Relaxed structures: Cmcm TiSi2(010) on F-43m GaAs(100)

5 cells of TiSi2(010) on 4 of GaAs(100), with [201] along [01-1]; the film is strained by +1.4% and +0.3% in the plane and −0.4% along its normal. The learned potential PET-MAD placed the film on the substrate, for up to three pairs of terminations. DFT then relaxed up to 6 Å on each side of the interface, with the rest of the substrate held and the rest of the film rigid, and the same atoms of each slab alone.

The interface (32 As, 32 Ga, 40 Si and 20 Ti atoms), relaxed in r2SCAN+rVV10:
124
Lattice="0 7.9899 0 -7.9899 0 0 0 0 48" pbc="T T F"
Ga 0.001 -0.001 7.133
Ga -3.994 3.994 7.133
As -3.998 1.708 7.228
As -0.006 2.286 7.228
As -0.003 5.703 7.228
As -4.001 6.281 7.228
Ga -5.996 1.995 8.735
Ga -2.002 1.996 8.734
Ga -5.997 5.991 8.734
Ga -2.001 5.99 8.735
As -5.991 3.991 10.182
As -2 3.992 10.183
As -5.995 7.987 10.183
As -1.996 7.986 10.182
Ga -3.995 0 11.59
Ga 0 0 11.59
Ga -3.995 3.995 11.59
Ga 0 3.995 11.59
As -3.995 1.998 13.003
As 0 1.998 13.003
As -3.995 5.992 13.003
As 0 5.992 13.003
Ga -5.992 1.998 14.415
Ga -1.998 1.998 14.415
Ga -5.992 5.992 14.415
Ga -1.998 5.992 14.415
As -5.992 0 15.828
As -1.998 0 15.828
As -5.992 3.995 15.828
As -1.998 3.995 15.828
Ga -3.995 0 17.24
Ga 0 0 17.24
Ga -3.995 3.995 17.24
Ga 0 3.995 17.24
As -3.995 1.998 18.652
As 0 1.998 18.652
As -3.995 5.992 18.652
As 0 5.992 18.652
Ga -5.992 1.998 20.065
Ga -1.998 1.998 20.065
Ga -5.992 5.992 20.065
Ga -1.998 5.992 20.065
As -5.992 0 21.477
As -1.998 0 21.477
As -5.992 3.995 21.477
As -1.998 3.995 21.477
Ga -3.98 0.028 22.859
Ga -0.001 4.002 22.88
Ga -4.003 4.051 22.904
Ga -0.001 7.958 22.917
As -7.97 2.011 24.283
As -3.885 2.018 24.255
As -4.039 6.081 24.317
As -0.045 5.949 24.358
Ga -5.906 2.001 25.609
Ga -1.932 2.053 25.779
Ga -6.026 6.042 25.778
Ga -2.072 6.015 25.774
As -5.471 3.985 27.066
As -1.95 0.043 27.174
As -6.558 0.071 27.204
As -2.158 4.048 27.273
Ga -4.271 0.841 27.763
Ga -7.718 3.403 27.79
Ti -4.228 3.15 29.388
Ti -5.857 6.344 29.4
Ti -7.445 1.412 29.577
Ti -1.091 4.643 29.655
Ti -2.626 7.886 29.661
Si -3.476 5.541 29.965
Si -0.27 7.013 30.016
Si -5.02 0.721 30.129
Si -1.851 2.261 30.089
Si -6.642 3.895 30.052
Si -1.037 0.66 31.648
Si -2.699 3.906 31.579
Si -7.44 5.495 31.634
Si -4.257 7.059 31.637
Si -5.847 2.313 31.651
Ti -3.469 1.489 32.233
Ti -0.252 3.096 32.229
Ti -5.052 4.696 32.25
Ti -1.859 6.272 32.26
Ti -6.647 7.883 32.254
Si -5.047 0.692 34.238
Si -7.444 1.505 34.211
Si -1.855 2.294 34.222
Si -4.249 3.087 34.214
Si -6.648 3.897 34.235
Si -1.056 4.695 34.211
Si -3.46 5.483 34.23
Si -5.852 6.293 34.227
Si -0.252 7.094 34.23
Si -2.65 7.875 34.218
Ti -1.055 0.695 36.198
Ti -5.849 2.293 36.198
Ti -2.653 3.891 36.198
Ti -7.447 5.489 36.198
Ti -4.251 7.087 36.198
Si -3.452 1.493 36.802
Si -0.256 3.091 36.802
Si -5.05 4.689 36.802
Si -1.854 6.287 36.802
Si -6.648 7.885 36.802
Si -7.449 1.495 38.425
Si -4.253 3.093 38.425
Si -1.057 4.691 38.425
Si -5.851 6.289 38.425
Si -2.655 7.887 38.425
Ti -5.051 0.695 38.896
Ti -1.855 2.293 38.896
Ti -6.649 3.891 38.896
Ti -3.453 5.489 38.896
Ti -0.257 7.087 38.896
Si -1.061 0.699 40.906
Si -3.454 1.493 40.92
Si -5.855 2.297 40.906
Si -0.258 3.091 40.92
Si -2.659 3.895 40.906
Si -5.052 4.689 40.92
Si -7.453 5.493 40.906
Si -1.856 6.287 40.92
Si -4.257 7.091 40.906
Si -6.65 7.885 40.92

The strained slab of Cmcm TiSi2(010) alone (40 Si and 20 Ti atoms), relaxed in r2SCAN+rVV10:
60
Lattice="0 7.9899 0 -7.9899 0 0 0 0 25.6" pbc="T T F"
Ti -7.422 1.546 7.143
Ti -4.226 3.144 7.143
Ti -1.031 4.741 7.143
Ti -5.824 6.339 7.143
Ti -2.628 7.937 7.143
Si -5.025 0.747 7.299
Si -1.829 2.345 7.299
Si -6.623 3.942 7.299
Si -3.427 5.54 7.299
Si -0.232 7.138 7.299
Si -1.031 0.746 9.035
Si -5.825 2.344 9.035
Si -2.629 3.942 9.035
Si -7.422 5.54 9.035
Si -4.227 7.138 9.035
Ti -3.427 1.546 9.716
Ti -0.231 3.143 9.716
Ti -5.025 4.741 9.716
Ti -1.829 6.339 9.716
Ti -6.623 7.937 9.716
Si -5.025 0.747 11.686
Si -7.422 1.546 11.681
Si -1.829 2.345 11.686
Si -4.226 3.144 11.681
Si -6.623 3.943 11.686
Si -1.03 4.742 11.681
Si -3.427 5.541 11.686
Si -5.824 6.34 11.681
Si -0.231 7.138 11.686
Si -2.628 7.938 11.681
Ti -1.03 0.747 13.671
Ti -5.824 2.345 13.671
Ti -2.628 3.943 13.671
Ti -7.422 5.541 13.671
Ti -4.226 7.139 13.671
Si -3.427 1.545 14.276
Si -0.231 3.143 14.276
Si -5.025 4.741 14.276
Si -1.829 6.339 14.276
Si -6.623 7.937 14.276
Si -7.424 1.547 15.898
Si -4.228 3.145 15.898
Si -1.032 4.743 15.898
Si -5.826 6.341 15.898
Si -2.63 7.939 15.898
Ti -5.026 0.746 16.369
Ti -1.831 2.344 16.369
Ti -6.624 3.942 16.369
Ti -3.428 5.54 16.369
Ti -0.233 7.138 16.369
Si -1.036 0.75 18.379
Si -3.429 1.544 18.393
Si -5.83 2.348 18.379
Si -0.233 3.143 18.393
Si -2.634 3.946 18.379
Si -5.027 4.741 18.393
Si -7.428 5.544 18.379
Si -1.831 6.339 18.393
Si -4.232 7.142 18.379
Si -6.625 7.936 18.393

The interface (32 As, 32 Ga, 40 Si and 20 Ti atoms), relaxed in r2SCAN+rVV10:
124
Lattice="0 7.9899 0 -7.9899 0 0 0 0 50.4" pbc="T T F"
As -3.993 1.977 7.659
As -7.988 5.972 7.659
Ga -5.493 1.994 9.444
Ga -1.498 5.989 9.444
Ga -2.501 1.994 9.451
Ga -6.496 5.989 9.451
As -5.992 3.991 10.772
As -1.999 3.994 10.771
As -5.993 7.989 10.771
As -1.997 7.986 10.772
Ga 0 0.022 12.204
Ga -3.995 4.017 12.204
Ga -0.001 3.974 12.203
Ga -3.996 7.969 12.203
As -3.995 1.998 13.618
As 0 1.998 13.618
As -3.995 5.992 13.618
As 0 5.992 13.618
Ga -5.992 1.998 15.031
Ga -1.998 1.998 15.031
Ga -5.992 5.992 15.031
Ga -1.998 5.992 15.031
As -5.992 0 16.443
As -1.998 0 16.443
As -5.992 3.995 16.443
As -1.998 3.995 16.443
Ga -3.995 0 17.856
Ga 0 0 17.856
Ga -3.995 3.995 17.856
Ga 0 3.995 17.856
As -3.995 1.998 19.268
As 0 1.998 19.268
As -3.995 5.992 19.268
As 0 5.992 19.268
Ga -5.992 1.998 20.681
Ga -1.998 1.998 20.681
Ga -5.992 5.992 20.681
Ga -1.998 5.992 20.681
As -5.992 0 22.093
As -1.998 0 22.093
As -5.992 3.995 22.093
As -1.998 3.995 22.093
Ga -3.995 0 23.505
Ga 0 0 23.505
Ga -3.995 3.995 23.505
Ga 0 3.995 23.505
As -7.938 1.989 24.867
As -4.05 6.002 24.867
As -4.057 1.987 24.952
As -7.93 6.004 24.952
Ga -1.948 1.962 26.201
Ga -2.05 6.03 26.2
Ga -6.078 1.955 26.453
Ga -5.909 6.042 26.454
As -2.002 3.997 27.484
As -1.998 0.001 27.664
As -5.997 3.999 27.853
As -5.992 0.005 27.96
Ga -3.854 3.508 29.078
Ga -0.15 4.487 29.082
Ga -3.843 0.633 29.261
Ga -0.148 7.366 29.259
As -0.697 2.018 29.753
As -3.307 5.974 29.76
Ti -2.819 2.348 31.381
Ti -5.964 4.018 31.35
Ti -1.145 5.673 31.38
Ti -7.582 0.796 31.584
Ti -4.367 7.226 31.594
Si -5.2 1.627 31.876
Si -0.375 3.253 31.886
Si -3.578 4.774 31.917
Si -6.749 6.395 31.873
Si -1.981 0.017 32.017
Si -3.595 0.851 33.543
Si -6.771 2.442 33.497
Si -1.971 4.01 33.484
Si -5.18 5.588 33.507
Si -0.365 7.172 33.538
Ti -1.176 1.638 34.144
Ti -2.781 6.385 34.145
Ti -5.976 0.02 34.155
Ti -4.37 3.224 34.165
Ti -7.574 4.803 34.165
Si -1.979 0.018 36.128
Si -7.566 0.816 36.123
Si -5.166 1.627 36.13
Si -2.768 2.418 36.123
Si -0.375 3.212 36.141
Si -5.974 4.013 36.128
Si -3.582 4.814 36.142
Si -1.189 5.608 36.123
Si -6.782 6.4 36.131
Si -4.382 7.211 36.123
Ti -3.577 0.817 38.109
Ti -6.772 2.415 38.109
Ti -1.979 4.013 38.109
Ti -5.175 5.611 38.109
Ti -0.381 7.209 38.109
Si -5.973 0.018 38.714
Si -1.179 1.616 38.714
Si -4.375 3.213 38.714
Si -7.571 4.812 38.714
Si -2.777 6.41 38.714
Si -7.573 0.819 40.336
Si -2.779 2.417 40.336
Si -5.975 4.015 40.336
Si -1.181 5.613 40.336
Si -4.377 7.211 40.336
Ti -1.978 0.019 40.808
Ti -5.174 1.617 40.808
Ti -0.38 3.215 40.808
Ti -3.576 4.813 40.808
Ti -6.772 6.411 40.808
Si -5.973 0.02 42.832
Si -3.58 0.823 42.817
Si -1.179 1.618 42.832
Si -6.776 2.421 42.817
Si -4.375 3.216 42.832
Si -1.982 4.019 42.817
Si -7.571 4.814 42.832
Si -5.178 5.617 42.817
Si -2.777 6.412 42.832
Si -0.384 7.215 42.817

The interface (32 As, 32 Ga, 40 Si and 20 Ti atoms), relaxed in r2SCAN+rVV10:
124
Lattice="0 7.9899 0 -7.9899 0 0 0 0 50.4" pbc="T T F"
As -3.993 1.977 7.441
As -7.988 5.972 7.441
Ga -5.493 1.994 9.226
Ga -2.501 1.994 9.233
Ga -6.496 5.989 9.233
Ga -1.498 5.989 9.226
As -5.992 3.991 10.554
As -1.999 3.994 10.553
As -5.993 7.989 10.553
As -1.997 7.986 10.554
Ga 0 0.022 11.986
Ga -3.995 4.017 11.986
Ga -0.001 3.974 11.985
Ga -3.996 7.969 11.985
As -3.995 1.998 13.401
As 0 1.998 13.401
As -3.995 5.992 13.401
As 0 5.992 13.401
Ga -5.992 1.998 14.813
Ga -1.998 1.998 14.813
Ga -5.992 5.992 14.813
Ga -1.998 5.992 14.813
As -5.992 0 16.226
As -1.998 0 16.226
As -5.992 3.995 16.226
As -1.998 3.995 16.226
Ga -3.995 0 17.638
Ga 0 0 17.638
Ga -3.995 3.995 17.638
Ga 0 3.995 17.638
As -3.995 1.998 19.05
As 0 1.998 19.05
As -3.995 5.992 19.05
As 0 5.992 19.05
Ga -5.992 1.998 20.463
Ga -1.998 1.998 20.463
Ga -5.992 5.992 20.463
Ga -1.998 5.992 20.463
As -5.992 0 21.875
As -1.998 0 21.875
As -5.992 3.995 21.875
As -1.998 3.995 21.875
Ga -3.995 0 23.288
Ga 0 0 23.288
Ga -3.995 3.995 23.288
Ga 0 3.995 23.288
As -0.001 1.997 24.655
As -3.997 5.992 24.655
As -0.001 5.992 24.724
As -3.997 1.997 24.765
Ga -6.078 2.015 26.14
Ga -1.916 1.979 26.139
Ga -5.938 5.981 26.103
Ga -2.056 6.004 26.101
As -1.894 4.018 27.501
As -6.103 7.966 27.503
As -5.981 4.014 27.575
As -2.015 7.97 27.574
Ga -4.11 0.433 28.864
Ga -3.885 3.56 28.865
Ga -7.947 4.635 29.032
Ga -0.053 7.349 29.035
As -3.996 5.991 29.692
As -7.987 1.997 29.755
Si -3.995 1.995 30.77
Si -7.13 0.384 31.3
Si -0.863 3.605 31.295
Si -5.628 5.218 31.292
Si -2.366 6.763 31.291
Ti -0.002 5.989 31.654
Ti -1.63 1.214 31.834
Ti -6.361 2.775 31.835
Ti -3.251 4.366 31.805
Ti -4.742 7.614 31.806
Si -0.001 1.995 33.748
Si -7.173 4.391 33.733
Si -1.601 5.185 33.741
Si -3.997 5.99 33.718
Si -6.392 6.795 33.74
Si -0.82 7.588 33.733
Si -3.213 0.406 33.777
Si -5.586 1.209 33.76
Si -2.406 2.78 33.76
Si -4.779 3.584 33.777
Ti -7.194 0.391 35.74
Ti -0.799 3.599 35.74
Ti -5.6 5.199 35.743
Ti -2.394 6.781 35.743
Ti -3.997 1.995 35.785
Si -1.6 1.196 36.306
Si -6.394 2.794 36.306
Si -3.198 4.392 36.306
Si -0.002 5.99 36.306
Si -4.796 7.588 36.306
Si -5.594 1.196 37.883
Si -2.398 2.794 37.883
Si -7.192 4.392 37.883
Si -3.996 5.99 37.883
Si -0.8 7.588 37.883
Ti -3.196 0.397 38.442
Ti 0 1.995 38.442
Ti -4.794 3.593 38.442
Ti -1.598 5.191 38.442
Ti -6.392 6.788 38.442
Si -7.194 0.398 40.44
Si -3.998 1.996 40.44
Si -0.802 3.594 40.44
Si -5.596 5.192 40.44
Si -2.4 6.79 40.44
Si -1.597 1.2 40.455
Si -6.391 2.798 40.455
Si -3.195 4.396 40.455
Si -7.989 5.994 40.455
Si -4.793 7.592 40.455
Ti -5.601 1.193 42.409
Ti -2.405 2.791 42.409
Ti -7.199 4.389 42.409
Ti -4.003 5.987 42.409
Ti -0.807 7.585 42.409
Si -3.203 0.392 42.972
Si -0.007 1.99 42.972
Si -4.801 3.588 42.972
Si -1.605 5.186 42.972
Si -6.399 6.784 42.972

The strained slab of Cmcm TiSi2(010) alone (40 Si and 20 Ti atoms), relaxed in r2SCAN+rVV10:
60
Lattice="0 7.9899 0 -7.9899 0 0 0 0 25.6" pbc="T T F"
Si -7.195 0.394 7.032
Si -3.999 1.992 7.032
Si -0.803 3.59 7.032
Si -5.597 5.188 7.032
Si -2.401 6.786 7.032
Ti -1.602 1.193 7.49
Ti -6.396 2.792 7.49
Ti -3.2 4.389 7.49
Ti -0.004 5.987 7.49
Ti -4.798 7.585 7.49
Si -3.2 0.395 9.455
Si -5.597 1.194 9.45
Si -0.004 1.993 9.455
Si -2.401 2.792 9.45
Si -4.798 3.591 9.455
Si -7.195 4.39 9.45
Si -1.602 5.189 9.455
Si -3.999 5.988 9.45
Si -6.396 6.787 9.455
Si -0.803 7.585 9.45
Ti -7.195 0.394 11.442
Ti -3.999 1.992 11.442
Ti -0.803 3.59 11.442
Ti -5.597 5.188 11.442
Ti -2.401 6.786 11.442
Si -1.602 1.193 12.017
Si -6.396 2.791 12.017
Si -3.2 4.389 12.017
Si -0.004 5.987 12.017
Si -4.798 7.585 12.017
Si -5.597 1.194 13.594
Si -2.401 2.792 13.594
Si -7.195 4.39 13.594
Si -3.999 5.988 13.594
Si -0.803 7.586 13.594
Ti -3.199 0.394 14.153
Ti -0.003 1.992 14.153
Ti -4.797 3.59 14.153
Ti -1.601 5.188 14.153
Ti -6.395 6.786 14.153
Si -7.197 0.396 16.151
Si -1.6 1.198 16.166
Si -4.001 1.994 16.151
Si -6.394 2.796 16.166
Si -0.805 3.592 16.151
Si -3.198 4.394 16.166
Si -5.599 5.189 16.151
Si -0.002 5.992 16.166
Si -2.403 6.788 16.151
Si -4.796 7.59 16.166
Ti -5.604 1.191 18.12
Ti -2.408 2.789 18.12
Ti -7.202 4.387 18.12
Ti -4.006 5.985 18.12
Ti -0.81 7.583 18.12
Si -3.206 0.39 18.684
Si -0.01 1.988 18.684
Si -4.804 3.586 18.684
Si -1.608 5.184 18.684
Si -6.402 6.782 18.684
